Relaxed structures: Y4Bi3

In Y4Bi3, one Bi atom in 12 was replaced by Cd, Sn or Sb. All runs used one cell of 28 atoms, in which the atoms and the lattice relaxed.

Y4Bi3 (I-43d), relaxed in HSE03:
{"group": "I-43d", "cell": {"a": 9.36}, "sites": [["Bi", "12b", 0, 0.25, 0.875], ["Y", "16c", 0.0725, 0.4275, 0.5725]]}

Y4Bi3 (I-43d), relaxed in HSE06:
{"group": "I-43d", "cell": {"a": 9.35}, "sites": [["Bi", "12b", 0, 0.25, 0.875], ["Y", "16c", 0.0724, 0.4276, 0.5724]]}

Cd substituting for Bi in Y4Bi3 (I-43d), 1 in 12, relaxed in r2SCAN:
{"group": "P-4", "cell": {"a": 9.354, "c": 9.412}, "sites": [["Bi", "1c", 0.5, 0.5, 0], ["Bi", "2g", 0, 0.5, 0.2506], ["Bi", "4h", 0.1239, 0.2512, 0.8776], ["Bi", "4h", 0.2496, 0.6216, 0.6247], ["Cd", "1b", 0, 0, 0.5], ["Y", "4h", 0.0707, 0.3151, 0.5527], ["Y", "4h", 0.0722, 0.1753, 0.2004], ["Y", "4h", 0.179, 0.5739, 0.9483], ["Y", "4h", 0.322, 0.5709, 0.3017]]}

Cd substituting for Bi in Y4Bi3 (I-43d), 1 in 12, relaxed in PBEsol:
{"group": "P-4", "cell": {"a": 9.24, "c": 9.284}, "sites": [["Bi", "1c", 0.5, 0.5, 0], ["Bi", "2g", 0, 0.5, 0.2502], ["Bi", "4h", 0.1241, 0.2508, 0.8768], ["Bi", "4h", 0.25, 0.6232, 0.6245], ["Cd", "1b", 0, 0, 0.5], ["Y", "4h", 0.0717, 0.3187, 0.5519], ["Y", "4h", 0.0732, 0.1749, 0.1999], ["Y", "4h", 0.1777, 0.5741, 0.9481], ["Y", "4h", 0.3226, 0.5724, 0.3008]]}

Cd substituting for Bi in Y4Bi3 (I-43d), 1 in 12, relaxed in HSE03:
{"group": "P-4", "cell": {"a": 9.344, "c": 9.391}, "sites": [["Bi", "1c", 0.5, 0.5, 0], ["Bi", "2g", 0, 0.5, 0.2506], ["Bi", "4h", 0.1241, 0.2511, 0.8775], ["Bi", "4h", 0.25, 0.6219, 0.6248], ["Cd", "1b", 0, 0, 0.5], ["Y", "4h", 0.0706, 0.317, 0.5531], ["Y", "4h", 0.0723, 0.1755, 0.1996], ["Y", "4h", 0.1787, 0.5737, 0.9479], ["Y", "4h", 0.322, 0.5707, 0.3017]]}

Cd substituting for Bi in Y4Bi3 (I-43d), 1 in 12, relaxed in HSE06:
{"group": "P-4", "cell": {"a": 9.335, "c": 9.385}, "sites": [["Bi", "1c", 0.5, 0.5, 0], ["Bi", "2g", 0, 0.5, 0.2508], ["Bi", "4h", 0.124, 0.2512, 0.8777], ["Bi", "4h", 0.2498, 0.6215, 0.6248], ["Cd", "1b", 0, 0, 0.5], ["Y", "4h", 0.0705, 0.3164, 0.5532], ["Y", "4h", 0.0723, 0.1754, 0.1997], ["Y", "4h", 0.1791, 0.5738, 0.948], ["Y", "4h", 0.322, 0.5703, 0.3017]]}

Sn substituting for Bi in Y4Bi3 (I-43d), 1 in 12, relaxed in r2SCAN:
{"group": "P-4", "cell": {"a": 9.364, "c": 9.387}, "sites": [["Bi", "1c", 0.5, 0.5, 0], ["Bi", "2g", 0, 0.5, 0.2515], ["Bi", "4h", 0.1246, 0.2507, 0.8777], ["Bi", "4h", 0.2495, 0.6225, 0.6253], ["Sn", "1b", 0, 0, 0.5], ["Y", "4h", 0.0712, 0.3164, 0.5533], ["Y", "4h", 0.0714, 0.1759, 0.202], ["Y", "4h", 0.178, 0.574, 0.9488], ["Y", "4h", 0.3231, 0.5718, 0.3027]]}

Sn substituting for Bi in Y4Bi3 (I-43d), 1 in 12, relaxed in PBEsol:
{"group": "P-4", "cell": {"a": 9.251, "c": 9.263}, "sites": [["Bi", "1c", 0.5, 0.5, 0], ["Bi", "2g", 0, 0.5, 0.2512], ["Bi", "4h", 0.1249, 0.2505, 0.8774], ["Bi", "4h", 0.2497, 0.6231, 0.6249], ["Sn", "1b", 0, 0, 0.5], ["Y", "4h", 0.072, 0.3182, 0.5527], ["Y", "4h", 0.0721, 0.1751, 0.2021], ["Y", "4h", 0.177, 0.5743, 0.9488], ["Y", "4h", 0.3236, 0.5726, 0.3016]]}

Sn substituting for Bi in Y4Bi3 (I-43d), 1 in 12, relaxed in HSE03:
{"group": "P-4", "cell": {"a": 9.348, "c": 9.366}, "sites": [["Bi", "1c", 0.5, 0.5, 0], ["Bi", "2g", 0, 0.5, 0.2515], ["Bi", "4h", 0.1248, 0.2506, 0.8777], ["Bi", "4h", 0.2497, 0.6225, 0.6252], ["Sn", "1b", 0, 0, 0.5], ["Y", "4h", 0.071, 0.317, 0.5536], ["Y", "4h", 0.0715, 0.176, 0.2018], ["Y", "4h", 0.1779, 0.5739, 0.9484], ["Y", "4h", 0.323, 0.5717, 0.3026]]}

Sn substituting for Bi in Y4Bi3 (I-43d), 1 in 12, relaxed in HSE06:
{"group": "P-4", "cell": {"a": 9.338, "c": 9.359}, "sites": [["Bi", "1c", 0.5, 0.5, 0], ["Bi", "2g", 0, 0.5, 0.2516], ["Bi", "4h", 0.1248, 0.2506, 0.8778], ["Bi", "4h", 0.2496, 0.6223, 0.6253], ["Sn", "1b", 0, 0, 0.5], ["Y", "4h", 0.0709, 0.3167, 0.5537], ["Y", "4h", 0.0715, 0.1762, 0.2019], ["Y", "4h", 0.178, 0.5739, 0.9486], ["Y", "4h", 0.3231, 0.5715, 0.3028]]}

Sb substituting for Bi in Y4Bi3 (I-43d), 1 in 12, relaxed in r2SCAN:
{"group": "P-4", "cell": {"a": 9.348, "c": 9.393}, "sites": [["Bi", "1c", 0.5, 0.5, 0], ["Bi", "2g", 0, 0.5, 0.2514], ["Bi", "4h", 0.1234, 0.2508, 0.8773], ["Bi", "4h", 0.2498, 0.6231, 0.6255], ["Sb", "1b", 0, 0, 0.5], ["Y", "4h", 0.0708, 0.1768, 0.2022], ["Y", "4h", 0.0714, 0.3162, 0.5522], ["Y", "4h", 0.178, 0.5741, 0.9488], ["Y", "4h", 0.3222, 0.5736, 0.303]]}

Sb substituting for Bi in Y4Bi3 (I-43d), 1 in 12, relaxed in PBEsol:
{"group": "P-4", "cell": {"a": 9.241, "c": 9.26}, "sites": [["Bi", "1c", 0.5, 0.5, 0], ["Bi", "2g", 0, 0.5, 0.2514], ["Bi", "4h", 0.1244, 0.2505, 0.8771], ["Bi", "4h", 0.2496, 0.6235, 0.6252], ["Sb", "1b", 0, 0, 0.5], ["Y", "4h", 0.0719, 0.1755, 0.2023], ["Y", "4h", 0.0721, 0.3177, 0.5519], ["Y", "4h", 0.177, 0.5742, 0.9489], ["Y", "4h", 0.3232, 0.5735, 0.3022]]}

Sb substituting for Bi in Y4Bi3 (I-43d), 1 in 12, relaxed in HSE03:
{"group": "P-4", "cell": {"a": 9.333, "c": 9.368}, "sites": [["Bi", "1c", 0.5, 0.5, 0], ["Bi", "2g", 0, 0.5, 0.2515], ["Bi", "4h", 0.1238, 0.2507, 0.8773], ["Bi", "4h", 0.2499, 0.6232, 0.6254], ["Sb", "1b", 0, 0, 0.5], ["Y", "4h", 0.071, 0.1766, 0.2019], ["Y", "4h", 0.0712, 0.3165, 0.5525], ["Y", "4h", 0.1779, 0.5739, 0.9485], ["Y", "4h", 0.3223, 0.5733, 0.303]]}

Sb substituting for Bi in Y4Bi3 (I-43d), 1 in 12, relaxed in HSE06:
{"group": "P-4", "cell": {"a": 9.321, "c": 9.366}, "sites": [["Bi", "1c", 0.5, 0.5, 0], ["Bi", "2g", 0, 0.5, 0.2516], ["Bi", "4h", 0.1232, 0.2509, 0.8774], ["Bi", "4h", 0.25, 0.623, 0.6255], ["Sb", "1b", 0, 0, 0.5], ["Y", "4h", 0.0706, 0.177, 0.2022], ["Y", "4h", 0.0711, 0.3159, 0.5524], ["Y", "4h", 0.1782, 0.5741, 0.9486], ["Y", "4h", 0.3222, 0.5736, 0.3031]]}
